Relaxed structures: R-3m Sb2Te3(0001) on C2/c Nb2O5(100)

7 cells of Sb2Te3(0001) on 4 of Nb2O5(100), with [5-4-10] along [001]; the film is strained by −0.8% and −2.1% in the plane and +1.5% along its normal. The learned potential PET-MAD placed the film on the substrate, for up to three pairs of terminations. DFT then relaxed up to 6 Å on each side of the interface, with the rest of the substrate held and the rest of the film rigid, and the same atoms of each slab alone.

The interface (48 Nb, 120 O, 42 Sb and 63 Te atoms), relaxed in r2SCAN+rVV10:
273
Lattice="0 11.0894 0 -9.7361 -5.5447 0 0 0 64" pbc="T T F"
O -9.595 -0.423 7.548
O -4.726 -0.423 7.548
O -5.008 2.349 7.545
O -0.14 2.349 7.545
O -9.595 5.122 7.548
O -4.726 5.122 7.548
O -5.008 7.894 7.545
O -0.14 7.894 7.545
O -7.405 -3.42 8.33
Nb -8.659 -2.005 8.345
Nb -3.791 -2.005 8.345
O -7.199 -0.649 8.328
O -2.331 -0.649 8.328
Nb -5.954 0.767 8.347
Nb -1.086 0.767 8.347
O -7.405 2.125 8.33
O -2.537 2.125 8.33
Nb -8.659 3.539 8.345
Nb -3.791 3.539 8.345
O -7.199 4.896 8.328
O -2.331 4.896 8.328
Nb -5.954 6.312 8.347
Nb -1.086 6.312 8.347
O -2.537 7.67 8.33
O -9.223 -1.904 10.138
O -4.355 -1.904 10.138
O -5.383 0.87 10.137
O -0.515 0.87 10.137
O -9.223 3.641 10.138
O -4.355 3.641 10.138
O -5.383 6.415 10.137
O -0.515 6.415 10.137
O -7.022 -2.768 11.473
O -7.583 0.005 11.474
O -2.716 0.005 11.474
O -7.022 2.777 11.473
O -2.154 2.777 11.473
O -7.583 5.55 11.474
O -2.716 5.55 11.474
O -2.154 8.322 11.473
Nb -8.552 -1.452 11.875
Nb -3.684 -1.452 11.875
Nb -6.051 1.32 11.875
Nb -1.183 1.32 11.875
Nb -8.552 4.093 11.875
Nb -3.684 4.093 11.875
Nb -6.051 6.865 11.875
Nb -1.183 6.865 11.875
O -9.384 -3.345 12.681
O -5.22 -0.573 12.681
O -9.384 2.2 12.681
O -4.516 2.2 12.681
O -5.22 4.972 12.681
O -0.352 4.972 12.681
O -4.516 7.744 12.681
O -0.352 10.517 12.681
O -7.654 -1.63 13.772
O -6.95 1.142 13.772
O -2.082 1.142 13.772
O -7.654 3.915 13.772
O -2.786 3.915 13.772
O -6.95 6.687 13.772
O -2.082 6.687 13.772
O -2.786 9.459 13.772
Nb -8.477 -3.512 14.588
Nb -6.127 -0.739 14.588
Nb -8.477 2.033 14.588
Nb -3.609 2.033 14.588
Nb -6.127 4.805 14.588
Nb -1.259 4.805 14.588
Nb -3.609 7.578 14.588
Nb -1.259 10.35 14.588
O -9.46 -4.973 14.97
O -5.144 -2.201 14.97
O -9.46 0.571 14.97
O -4.592 0.571 14.97
O -5.144 3.344 14.97
O -0.276 3.344 14.97
O -4.592 6.116 14.97
O -0.276 8.888 14.97
O -7.788 -3.045 16.309
O -6.816 -0.272 16.309
O -1.948 -0.272 16.309
O -7.788 2.5 16.309
O -2.92 2.5 16.309
O -6.816 5.272 16.309
O -1.948 5.272 16.309
O -2.92 8.045 16.309
O -9.46 -1.116 17.649
O -4.592 -1.116 17.649
O -5.144 1.657 17.649
O -0.276 1.657 17.649
O -9.46 4.429 17.649
O -4.592 4.429 17.649
O -5.144 7.201 17.649
O -0.276 7.201 17.649
Nb -8.477 -2.578 18.031
Nb -6.127 0.195 18.031
Nb -1.259 0.195 18.031
Nb -8.477 2.967 18.031
Nb -3.609 2.967 18.031
Nb -6.127 5.74 18.031
Nb -1.259 5.739 18.031
Nb -3.609 8.512 18.031
O -6.95 -1.687 18.846
O -7.654 1.086 18.846
O -2.786 1.086 18.846
O -6.95 3.858 18.846
O -2.082 3.858 18.846
O -7.654 6.63 18.846
O -2.786 6.63 18.846
O -2.082 9.403 18.846
O -9.384 -2.741 19.945
O -5.218 0.025 19.937
O -0.35 0.033 19.94
O -9.383 2.8 19.934
O -4.515 2.801 19.933
O -5.218 5.581 19.944
O -0.348 5.573 19.941
O -4.514 8.345 19.948
Nb -8.553 0.922 20.748
Nb -3.684 0.918 20.741
Nb -6.043 3.697 20.745
Nb -1.175 9.239 20.747
Nb -8.558 -4.619 20.764
Nb -6.048 -1.849 20.755
Nb -1.182 3.697 20.755
Nb -3.693 6.475 20.776
O -7.019 -3.317 21.145
O -7.578 -0.543 21.148
O -2.708 -0.544 21.146
O -7.02 2.235 21.141
O -2.155 2.23 21.142
O -7.577 5.007 21.145
O -2.711 5.007 21.14
O -2.151 7.777 21.146
O -9.22 -4.159 22.497
O -5.374 -1.409 22.485
O -9.216 1.377 22.473
O -4.377 1.385 22.453
O -5.345 4.154 22.462
O -0.535 4.154 22.493
O -4.315 6.9 22.529
O -0.464 9.69 22.459
O -2.246 0.19 24.144
O -7.417 -2.593 24.25
Nb -3.777 1.504 24.239
Nb -5.946 4.285 24.248
O -7.169 5.715 24.187
O -2.562 8.51 24.235
Nb -1.063 9.845 24.245
Nb -8.626 -4.033 24.293
Nb -5.929 -1.258 24.287
O -7.1 0.196 24.279
Nb -8.638 1.517 24.269
O -2.551 2.938 24.256
O -7.431 2.964 24.259
Nb -1.075 4.267 24.301
Nb -3.752 7.066 24.34
O -2.292 5.706 24.388
O -9.49 -0.132 25.002
O -4.581 -0.149 25.012
O -5.051 2.62 25.02
O -0.192 8.168 25.029
O -0.164 2.651 25.086
O -9.531 5.403 25.074
O -4.722 5.41 25.086
O -5.04 8.195 25.098
Te -1.577 0.624 27.905
Te -8.442 2.995 27.936
Te -7.135 6.953 27.867
Te -2.923 7.721 27.896
Te -5.785 -0.172 27.952
Te -4.271 3.797 27.973
Te -0.189 4.58 28.002
Sb -9.402 -3.35 29.624
Sb -5.246 -2.551 29.592
Sb -6.616 4.57 29.648
Sb -1.06 9.336 29.627
Sb -8.014 0.629 29.698
Sb -3.824 1.419 29.66
Sb -2.458 5.37 29.699
Te -7.561 -1.797 31.642
Te -3.389 -1.012 31.635
Te -2.001 2.961 31.648
Te -6.171 2.193 31.655
Te -8.956 5.33 31.654
Te -4.79 6.15 31.697
Te -0.61 6.953 31.694
Sb -5.697 -0.218 33.662
Sb -1.524 0.574 33.662
Sb -8.479 2.95 33.662
Sb -4.306 3.742 33.662
Sb -0.133 4.535 33.662
Sb -7.088 6.911 33.662
Sb -2.915 7.703 33.662
Te -9.404 -3.393 35.39
Te -5.231 -2.6 35.39
Te -8.013 0.568 35.39
Te -3.84 1.36 35.39
Te -6.622 4.528 35.39
Te -2.449 5.321 35.39
Te -1.058 9.281 35.39
Te -7.562 -1.786 38.464
Te -3.39 -0.993 38.464
Te -6.171 2.175 38.464
Te -1.999 2.967 38.464
Te -8.953 5.343 38.464
Te -4.78 6.135 38.464
Te -0.608 6.928 38.464
Sb -5.704 -0.209 40.191
Sb -1.531 0.583 40.191
Sb -8.485 2.959 40.191
Sb -4.313 3.751 40.191
Sb -0.14 4.543 40.191
Sb -7.095 6.92 40.191
Sb -2.922 7.712 40.191
Te -9.41 -3.381 42.196
Te -5.237 -2.589 42.196
Te -8.019 0.58 42.196
Te -3.846 1.372 42.196
Te -6.628 4.54 42.196
Te -2.455 5.332 42.196
Te -1.064 9.293 42.196
Sb -7.551 -1.802 44.199
Sb -3.379 -1.01 44.199
Sb -6.16 2.158 44.199
Sb -1.988 2.95 44.199
Sb -8.942 5.327 44.199
Sb -4.77 6.119 44.199
Sb -0.597 6.911 44.199
Te -5.695 -0.224 45.927
Te -1.522 0.568 45.927
Te -8.476 2.944 45.927
Te -4.304 3.736 45.927
Te -0.131 4.528 45.927
Te -7.085 6.905 45.927
Te -2.913 7.697 45.927
Te -9.417 -3.37 49.002
Te -5.244 -2.578 49.002
Te -8.026 0.591 49.002
Te -3.853 1.383 49.002
Te -6.635 4.551 49.002
Te -2.462 5.343 49.002
Te -1.071 9.304 49.002
Sb -7.558 -1.793 50.728
Sb -3.385 -1.001 50.728
Sb -6.167 2.167 50.728
Sb -1.995 2.959 50.728
Sb -8.949 5.335 50.728
Sb -4.776 6.128 50.728
Sb -0.604 6.92 50.728
Te -5.694 -0.221 52.726
Te -1.522 0.571 52.726
Te -8.476 2.948 52.726
Te -4.304 3.74 52.726
Te -0.131 4.532 52.726
Te -7.085 6.908 52.726
Te -2.913 7.7 52.726
Sb -9.394 -3.402 54.725
Sb -5.221 -2.61 54.725
Sb -8.003 0.559 54.725
Sb -3.83 1.351 54.725
Sb -6.612 4.519 54.725
Sb -2.439 5.312 54.725
Sb -1.049 9.272 54.725
Te -7.535 -1.823 56.443
Te -3.362 -1.031 56.443
Te -6.144 2.137 56.443
Te -1.971 2.929 56.443
Te -8.926 5.306 56.443
Te -4.753 6.098 56.443
Te -0.58 6.89 56.443

The strained slab of R-3m Sb2Te3(0001) alone (42 Sb and 63 Te atoms), relaxed in r2SCAN+rVV10:
105
Lattice="0 11.0894 0 -9.7361 -5.5447 0 0 0 43.2" pbc="T T F"
Te -7.069 6.983 7.35
Te -5.679 -0.146 7.354
Te -1.506 0.645 7.353
Te -8.462 3.023 7.354
Te -4.288 3.815 7.353
Te -0.114 4.607 7.354
Te -2.898 7.772 7.351
Sb -9.381 -3.324 9.07
Sb -5.209 -2.531 9.07
Sb -7.99 0.638 9.072
Sb -3.818 1.429 9.07
Sb -6.6 4.599 9.071
Sb -2.426 5.391 9.071
Sb -1.039 9.35 9.071
Te -7.523 -1.75 11.072
Te -3.351 -0.955 11.072
Te -6.132 2.211 11.072
Te -1.961 3.004 11.071
Te -8.915 5.379 11.071
Te -4.74 6.172 11.072
Te -0.569 6.965 11.074
Sb -5.66 -0.179 13.07
Sb -1.487 0.613 13.07
Sb -8.441 2.989 13.07
Sb -4.269 3.781 13.07
Sb -0.096 4.573 13.07
Sb -7.051 6.949 13.07
Sb -2.878 7.741 13.07
Te -9.367 -3.354 14.798
Te -5.194 -2.562 14.798
Te -7.976 0.606 14.798
Te -3.803 1.399 14.798
Te -6.585 4.567 14.798
Te -2.412 5.359 14.798
Te -1.021 9.32 14.798
Te -7.525 -1.747 17.872
Te -3.353 -0.955 17.872
Te -6.134 2.213 17.872
Te -1.962 3.006 17.872
Te -8.916 5.382 17.872
Te -4.743 6.174 17.872
Te -0.571 6.966 17.872
Sb -5.667 -0.171 19.598
Sb -1.494 0.621 19.598
Sb -8.448 2.998 19.598
Sb -4.276 3.79 19.598
Sb -0.103 4.582 19.598
Sb -7.057 6.958 19.598
Sb -2.885 7.75 19.598
Te -9.373 -3.342 21.603
Te -5.2 -2.55 21.603
Te -7.982 0.618 21.603
Te -3.809 1.41 21.603
Te -6.591 4.579 21.603
Te -2.418 5.371 21.603
Te -1.027 9.332 21.603
Sb -7.514 -1.764 23.607
Sb -3.342 -0.972 23.607
Sb -6.123 2.197 23.607
Sb -1.951 2.989 23.607
Sb -8.905 5.365 23.607
Sb -4.733 6.157 23.607
Sb -0.56 6.949 23.607
Te -5.658 -0.186 25.335
Te -1.485 0.607 25.335
Te -8.439 2.983 25.335
Te -4.267 3.775 25.335
Te -0.094 4.567 25.335
Te -7.048 6.943 25.335
Te -2.876 7.735 25.335
Te -9.38 -3.331 28.409
Te -5.207 -2.539 28.409
Te -7.989 0.629 28.409
Te -3.816 1.421 28.409
Te -6.598 4.59 28.409
Te -2.425 5.382 28.409
Te -1.034 9.342 28.409
Sb -7.521 -1.755 30.135
Sb -3.348 -0.963 30.135
Sb -6.13 2.206 30.135
Sb -1.958 2.998 30.135
Sb -8.912 5.374 30.135
Sb -4.739 6.166 30.135
Sb -0.567 6.958 30.135
Te -5.657 -0.182 32.133
Te -1.485 0.61 32.133
Te -8.439 2.986 32.133
Te -4.266 3.778 32.133
Te -0.094 4.57 32.133
Te -7.048 6.947 32.133
Te -2.876 7.739 32.133
Sb -9.357 -3.363 34.133
Sb -5.184 -2.571 34.133
Sb -7.966 0.597 34.133
Sb -3.793 1.389 34.133
Sb -6.575 4.558 34.133
Sb -2.402 5.35 34.133
Sb -1.012 9.311 34.133
Te -7.498 -1.785 35.85
Te -3.325 -0.993 35.85
Te -6.107 2.176 35.85
Te -1.934 2.968 35.85
Te -8.889 5.344 35.85
Te -4.716 6.136 35.85
Te -0.543 6.928 35.85
